Relaxed surfaces of PbNi2V2O8 (I41cd)

Miller indices refer to the conventional cell with roughly a = 12.4 Å, c = 8.5 Å. A slab's termination, or an adsorbate's site, needn't be the most stable one. Unless it was free, the lattice is the bulk crystal's, which may come from another functional.

A (101) slab (16 Ni, 64 O, 8 Pb and 16 V atoms), relaxed in r2SCAN+U with the first 44 atoms held:
104
Lattice="9.6411 0 0 1.8173 9.4683 0 0 0 29.0185" pbc="T T F"
O 5.234 1.951 12.038
O 2.985 4.84 12.111
V 1.265 4.837 12.205
O 3.103 0.045 12.323
Ni 6.35 7.983 12.504
Pb 9.632 7.959 12.468
O 0.652 3.26 12.582
V 3.233 9.368 12.674
V 7.334 4.789 12.84
O 7.723 6.465 12.773
O 5.641 4.7 12.938
O 7.924 1.519 12.963
Ni 4.216 6.153 13.121
O 2.854 7.746 13.154
V 6.237 1.362 13.308
O 7.725 9.17 13.441
O 10.499 5.889 13.474
O 1.087 0.936 13.977
Ni 9.353 2.431 14.204
Pb 2.994 2.474 14.198
O 8.005 4.036 14.249
O 5.449 7.441 14.234
O 5.857 2.118 14.821
Ni 2.017 6.897 14.822
O 10.137 8.293 14.835
O 3.515 5.423 14.874
O 1.086 3.271 15.497
O 3.499 0.517 15.569
V 4.989 8.297 15.664
O 8.453 1.537 15.781
Pb 7.815 6.457 15.927
Ni 7.219 3.229 15.963
O 3.325 7.992 16.041
V 9.809 9.376 16.132
O 5.988 4.865 16.232
V 4.269 4.798 16.299
O 3.861 3.152 16.397
O 1.168 5.994 16.422
Ni 5.021 1.479 16.58
O 8.145 9.309 16.612
V 10.337 4.366 16.767
O 8.644 4.356 16.9
O 5.945 7.699 16.933
O 10.765 8.857 17.436
O 7.355 1.171 7.384
Pb 6.507 5.486 7.395
O 2.45 1.793 7.867
O 7.123 8.479 7.91
Ni 3.922 0.489 8.05
O 7.129 3.655 8.594
O 4.881 6.277 8.626
V 6.848 1.899 8.733
O 2.223 4.551 8.669
Pb 9.598 0.126 9.025
O 5.147 1.573 9.079
V 1.977 2.91 9.088
O 7.735 6.116 9.148
O 9.755 7.836 9.066
Ni 1.345 6.199 9.23
V 8.003 7.845 9.212
O 4.849 9.021 9.495
O 9.918 2.801 9.561
Ni 8.639 4.419 9.741
O 2.7 7.383 9.836
V 4.409 7.378 9.832
O 7.781 1.232 10.018
O 2.922 2.463 10.44
O 10.098 5.427 10.744
O 7.378 8.515 10.658
Ni 4.142 0.803 10.77
Pb 4.817 3.94 10.836
O 0.426 0.429 11.332
O 5.013 6.874 11.349
Ni 8.973 2.168 11.385
O 7.782 3.898 11.401
O 6.497 2.456 17.646
O 3.677 5.632 17.663
Ni 2.32 7.249 17.724
Pb 1.262 0.891 17.892
O 4.091 0.943 18.338
O 1.427 3.908 18.257
O 8.323 6.906 18.252
Ni 7.138 8.617 18.287
O 3.453 8.384 18.909
O 8.993 1.872 18.997
V 7.257 1.809 19.106
O 1.375 6.471 19.311
O 6.644 0.227 19.409
Ni 2.813 5.021 19.355
Pb 6.029 4.865 19.522
O 4.115 3.504 19.599
V 9.291 6.453 19.66
V 3.695 1.829 19.806
Ni 10.08 3.232 19.827
O 6.147 7.924 19.904
O 1.954 1.88 19.987
O 8.997 4.813 20.086
O 6.836 2.805 20.35
V 4.406 7.751 20.263
O 4.134 6.012 20.421
O 8.777 7.442 20.92
Ni 7.479 8.929 20.914
O 4.498 1.059 21.05
O 4.072 8.497 21.623

A (110) slab (16 Ni, 64 O, 8 Pb and 16 V atoms), relaxed in r2SCAN+U:
104
Lattice="8.3716 0 0 4.1858 8.685 0 0 0 33.7751" pbc="T T F"
O 8.07 5.625 7.421
O 7.367 2.848 7.575
V 8.837 5.584 8.808
O 10.027 4.205 8.944
V 6.593 2.885 8.952
O 5.426 4.244 9.009
O 9.677 7.079 8.986
O 5.883 1.301 9.183
Ni 3.533 4.303 9.195
Pb 8.441 8.582 10.031
O 7.628 5.614 10.148
O 7.83 2.848 10.303
Ni 5.683 5.671 10.44
Ni 9.816 3.036 10.531
O 3.659 5.859 10.463
Pb 7.636 0.373 10.622
O 3.456 2.886 10.626
O 5.862 7.321 11.593
V 10.867 5.973 11.749
O 10.049 7.503 11.714
Ni 7.751 4.382 11.766
O 9.787 4.629 11.776
O 5.486 1.44 11.913
O 1.219 1.575 11.885
O 5.68 4.195 11.858
V 4.573 2.875 11.968
V 6.655 7.317 13.091
O 7.502 5.832 13.178
O 3.339 5.905 13.211
O 7.657 0.263 13.299
O 7.788 8.619 13.271
Ni 5.618 0.028 13.352
V 8.776 1.604 13.364
O 7.951 3.11 13.393
O 3.742 2.949 13.462
O 5.567 7.336 14.458
O 1.531 1.459 14.666
Pb 2.142 4.353 14.736
Pb 6.32 4.383 14.705
Ni 3.572 7.307 14.667
Ni 3.565 1.374 14.769
O 9.893 7.221 14.792
O 5.577 1.36 14.958
O 3.745 5.69 15.954
O 7.8 0.085 16.148
O 7.928 5.585 16.065
V 8.753 7.095 16.093
O 7.678 8.448 16.103
Ni 5.661 8.634 16.103
O 3.334 2.801 16.219
V 6.658 1.38 16.303
O 7.506 2.847 16.256
V 4.565 5.722 17.472
O 5.413 7.189 17.519
O 5.707 4.427 17.627
O 9.613 7.143 17.556
O 1.65 1.242 17.71
V 2.474 2.752 17.682
O 9.77 4.105 17.672
Ni 7.753 4.291 17.672
O 5.838 1.347 17.821
O 3.484 5.702 18.817
Pb 4.235 0.011 19.04
O 3.615 2.879 18.984
Ni 9.844 5.717 19.007
Pb 0.041 0.041 19.07
Ni 5.665 2.964 19.108
O 7.81 5.802 19.109
O 7.66 2.993 19.317
O 10.021 7.292 20.314
Ni 3.525 4.37 20.423
V 6.683 5.947 20.411
O 5.858 7.453 20.382
O 9.881 4.277 20.504
O 5.564 4.605 20.476
O 1.223 1.489 20.597
O 5.432 1.563 20.564
V 8.748 2.974 20.684
V 10.851 7.217 21.807
O 3.393 5.782 21.862
O 7.498 5.918 21.89
O 11.958 8.538 21.917
Ni 1.473 0.039 22.009
O 3.508 0.287 21.999
V 4.588 1.631 22.026
O 3.77 3.16 22.061
O 7.955 2.979 22.182
O 9.735 7.229 23.149
Pb 5.543 4.715 23.154
Ni 7.723 7.378 23.244
Ni 7.776 1.328 23.335
O 5.752 1.517 23.312
O 5.737 7.191 23.472
O 1.35 1.272 23.628
Pb 2.162 4.239 23.744
O 3.79 5.644 24.592
Ni 9.812 8.646 24.58
O 3.398 2.737 24.789
V 4.5 7.228 24.823
O 7.934 8.547 24.831
O 11.705 8.586 24.766
V 2.559 1.241 24.967
O 5.274 7.191 26.2
O 1.791 1.283 26.354

A (112) slab (24 Ni, 96 O, 12 Pb and 24 V atoms), relaxed in r2SCAN+U with the first 56 atoms held:
156
Lattice="9.6411 0 0 0 17.3701 0 0 0 27.2422" pbc="T T F"
Ni 5.652 8.649 11.807
Ni 0.831 13.064 11.807
V 8.623 10.268 12.022
V 3.803 11.444 12.022
O 6.738 1.368 12.243
O 1.917 2.975 12.243
O 1.999 5.796 12.421
O 7.149 7.317 12.441
O 2.329 14.395 12.441
O 6.819 15.917 12.421
O 6.96 10.138 12.488
O 2.139 11.574 12.488
V 5.051 1.374 12.623
V 0.23 2.968 12.623
Pb 1.808 0 12.995
Ni 8.167 0.036 13.019
Ni 3.346 4.306 13.019
Pb 6.629 4.343 12.995
Pb 1.808 8.685 12.995
Pb 6.629 13.028 12.995
O 9.542 1.498 13.406
O 4.721 2.844 13.406
O 9.58 10.225 13.424
O 4.759 11.488 13.424
O 4.803 8.457 13.634
O 9.623 13.256 13.634
O 4.671 0.078 13.709
O 9.492 4.265 13.709
O 4.72 5.591 13.87
O 9.622 7.346 13.91
O 4.802 14.367 13.91
O 9.541 16.121 13.87
V 7.903 7.311 13.998
V 3.083 14.402 13.998
Ni 1.213 5.738 14.314
Ni 5.968 10.081 14.282
Ni 1.148 11.632 14.282
Ni 6.033 15.974 14.314
V 4.33 7.102 14.599
V 9.151 14.611 14.599
O 7.496 5.841 14.743
O 2.638 7.145 14.725
O 7.458 14.568 14.725
O 2.675 15.872 14.743
O 7.267 0.228 14.821
O 2.446 4.114 14.821
O 2.313 1.249 15.033
O 7.133 3.094 15.033
O 7.29 8.607 14.971
O 2.231 10.025 14.994
O 7.052 11.688 14.994
O 2.469 13.106 14.971
Ni 8.655 4.379 15.577
Ni 3.835 17.334 15.577
V 6.806 1.583 15.792
V 1.986 2.759 15.792
O 1.583 0.583 7.34
O 6.404 3.759 7.34
O 5.922 9.465 7.539
O 1.101 12.248 7.539
O 6.078 1.01 7.604
O 1.258 3.332 7.604
Ni 7.639 0.03 8.2
Ni 2.818 4.312 8.2
V 0.917 1.781 8.256
V 5.738 2.562 8.256
O 8.637 9.472 8.298
O 3.816 12.241 8.298
O 8.825 1.536 8.643
O 4.004 2.807 8.643
O 4.15 5.697 8.687
V 7 9.8 8.708
V 2.179 11.913 8.708
O 8.971 16.016 8.687
Pb 3.397 0.096 8.991
Pb 8.218 4.247 8.991
Pb 3.819 8.657 9.111
Pb 8.639 13.055 9.111
O 1.975 10.217 9.204
O 6.795 11.496 9.204
Ni 0.497 8.99 9.369
Ni 5.318 12.722 9.369
O 1.796 1.609 9.748
O 6.617 2.733 9.748
O 1.896 4.654 9.896
O 6.716 17.059 9.896
O 1.751 7.522 10.026
O 6.563 8.715 10.038
O 1.742 12.997 10.038
O 6.572 14.19 10.026
O 6.661 5.75 10.056
O 1.84 15.963 10.056
V 4.919 5.717 10.199
V 0.098 15.996 10.199
Ni 7.862 1.404 10.544
Ni 3.041 2.938 10.544
Ni 7.853 7.306 10.618
Ni 3.033 14.407 10.618
V 1.36 6.006 10.795
O 9.31 5.99 10.782
O 4.489 15.722 10.782
V 6.18 15.707 10.795
O 4.501 7.188 10.955
O 9.322 14.524 10.955
O 9.149 8.907 11.068
O 4.328 12.806 11.068
O 4.072 1.313 11.232
O 8.892 3.03 11.232
O 4.35 4.413 11.209
O 4.154 9.964 11.225
O 8.974 11.749 11.225
O 9.17 17.299 11.209
O 4.956 10.014 16.061
O 0.135 11.699 16.061
O 5.136 1.476 16.24
O 0.315 2.867 16.24
O 0.417 5.733 16.216
O 5.021 7.221 16.19
O 0.201 14.492 16.19
O 5.237 15.98 16.216
V 3.243 10.079 16.411
V 8.064 11.633 16.411
Pb 4.716 4.457 16.674
Ni 6.391 8.725 16.714
Ni 1.57 12.988 16.714
Pb 9.536 17.255 16.674
Pb 9.598 8.386 16.963
Pb 4.777 13.327 16.963
O 7.781 1.61 17.211
O 2.961 2.733 17.211
O 7.715 10.171 17.218
O 2.895 11.541 17.218
O 7.634 4.546 17.405
O 2.814 17.166 17.405
O 2.895 5.61 17.545
O 2.924 8.767 17.459
O 7.745 12.945 17.459
O 7.716 16.103 17.545
O 7.597 7.483 17.642
O 2.776 14.229 17.642
V 1.16 5.581 17.816
V 5.98 16.132 17.816
Ni 4.052 1.213 17.899
Ni 8.872 3.13 17.899
Ni 3.958 7.189 17.862
Ni 8.779 14.523 17.862
V 7.115 5.951 18.404
V 2.295 15.761 18.404
O 5.349 5.919 18.486
O 0.528 15.794 18.486
O 5.407 0.115 18.649
O 0.587 4.228 18.649
O 0.765 6.994 18.608
O 5.586 14.719 18.608
O 7.719 5.815 19.861
O 2.899 15.897 19.861

A (301) slab (24 Ni, 96 O, 12 Pb and 24 V atoms), relaxed in r2SCAN+U with the first 78 atoms held:
156
Lattice="12.2825 0 0 6.1412 13.9786 0 0 0 28.2523" pbc="T T F"
V 17.444 13.716 11.511
O 10.34 12.461 11.63
O 6.077 3.365 11.74
O 3.993 7.566 11.724
O 10.184 3.185 11.827
O 8.29 7.54 11.778
Ni 4.032 3.112 11.87
Ni 8.25 12.441 11.85
O 14.381 12.452 11.934
O 1.942 2.951 12.022
Pb 12.282 8.357 12.144
O 6.205 12.494 12.13
V 2.923 6.361 12.258
V 15.205 10.982 12.338
O 6.171 0.159 12.58
Ni 8.199 0.365 12.724
O 3.876 4.973 12.651
O 2.265 0.221 12.84
O 10.295 0.402 12.754
O 12.253 4.729 12.761
O 8.129 5.016 12.846
Ni 10.225 4.97 12.835
O 10.452 9.838 12.797
O 14.113 9.781 12.912
V 7.121 3.627 13.084
Pb 6.141 10.238 13.064
V 13.262 3.497 13.35
O 8.083 2.243 13.469
O 6.205 7.125 13.579
O 8.29 11.326 13.563
O 16.275 11.3 13.617
Ni 10.173 2.222 13.689
Ni 8.25 6.872 13.709
O 14.381 6.945 13.666
O 4.043 2.233 13.773
O 10.34 6.711 13.861
O 12.218 2.275 13.969
Pb 12.282 12.118 13.983
V 9.36 10.121 14.097
V 3.218 0.763 14.176
O 6.112 3.919 14.418
O 8.406 8.733 14.49
Ni 4.083 4.125 14.563
O 1.988 4.162 14.593
O 12.312 8.489 14.6
O 14.113 13.598 14.636
O 10.017 3.981 14.679
Ni 14.34 8.73 14.674
O 4.153 8.776 14.685
O 10.452 13.542 14.751
Pb 12.282 0.019 14.903
V 5.162 7.387 14.923
V 11.303 7.257 15.189
O 4.199 6.003 15.308
O 10.134 1.108 15.402
O 6.077 10.886 15.418
O 2.148 1.082 15.455
Ni 14.392 5.982 15.528
Ni 16.315 10.632 15.548
O 10.184 10.705 15.505
O 8.239 5.993 15.612
O 14.225 10.471 15.699
Pb 6.141 1.899 15.822
O 12.347 6.035 15.808
V 15.205 13.881 15.936
V 9.064 4.523 16.015
O 6.171 7.679 16.257
O 16.159 12.493 16.329
Ni 8.199 7.885 16.402
O 10.295 7.922 16.432
O 12.253 12.25 16.439
O 4.311 3.38 16.475
O 14.548 7.741 16.517
O 8.129 12.537 16.524
Ni 10.225 12.49 16.513
O 7.971 3.323 16.59
Pb 12.282 3.779 16.742
V 7.121 11.147 16.762
O 7.721 12.773 7.461
Pb 11.802 12.795 7.812
O 3.844 0.139 7.939
O 12.139 9.952 8.038
O 8.143 9.529 8.307
Ni 10.105 9.689 8.347
Pb 11.726 0.659 8.606
V 8.884 12.976 8.557
O 10.061 11.578 8.815
O 5.863 11.064 8.898
O 14.359 11.647 8.997
O 10.414 2.292 9.09
O 8.596 6.678 9.267
V 13.331 10.167 9.254
Ni 16.334 11.418 9.297
O 14.455 8.899 9.446
V 7.033 9.965 9.498
O 8.289 3.754 9.939
O 12.313 13.534 9.895
O 16.522 13.232 10.039
O 5.998 8.64 10.077
O 10.258 8.777 10.052
Ni 14.31 13.315 10.125
O 8.167 13.525 10.065
Ni 4.005 8.697 10.19
V 9.283 2.599 10.415
Pb 12.291 4.672 10.468
V 9.431 7.257 10.505
O 12.397 10.399 10.652
O 8.401 1.111 10.826
O 8.033 10.682 10.763
O 12.297 0.988 10.911
Ni 10.25 10.605 10.894
O 4.087 1.288 11.02
O 14.075 6.057 11.028
O 16.202 10.465 10.995
Ni 2.049 1.163 11.142
O 10.649 6.094 11.066
Pb 6.347 6.413 11.238
V 11.276 13.894 11.264
V 13.26 10.988 17.037
O 8.145 9.727 17.115
O 10.136 4.798 17.245
O 14.327 4.816 17.215
O 8.191 0.475 17.321
O 12.272 0.603 17.313
Ni 10.205 9.755 17.267
Ni 2.072 0.366 17.405
O 16.301 9.852 17.385
O 4.328 0.278 17.554
O 12.174 9.853 17.612
V 3.169 3.63 17.766
Pb 5.586 5.725 17.935
V 15.424 8.388 17.905
O 6.1 11.529 17.994
Ni 8.336 2.248 18.147
O 2.209 2.237 18.222
Ni 16.418 11.62 18.169
O 14.277 11.641 18.328
O 6.338 2.062 18.42
O 10.143 11.412 18.363
O 10.216 2.113 18.545
O 4.24 7.202 18.546
V 11.321 0.814 18.768
V 5.251 0.8 18.931
O 4.042 4.289 19.001
Ni 14.382 13.434 19.001
O 14.414 8.836 19.073
O 16.359 13.41 19.111
O 8.214 13.472 19.207
O 12.496 13.505 19.534
V 8.983 11.947 19.696
Ni 2.128 1.253 19.927
O 12.411 1.242 19.97
O 7.946 10.789 20.05
O 4.128 1.299 20.061
Pb 11.934 11.284 20.05
O 10.09 12.12 20.987
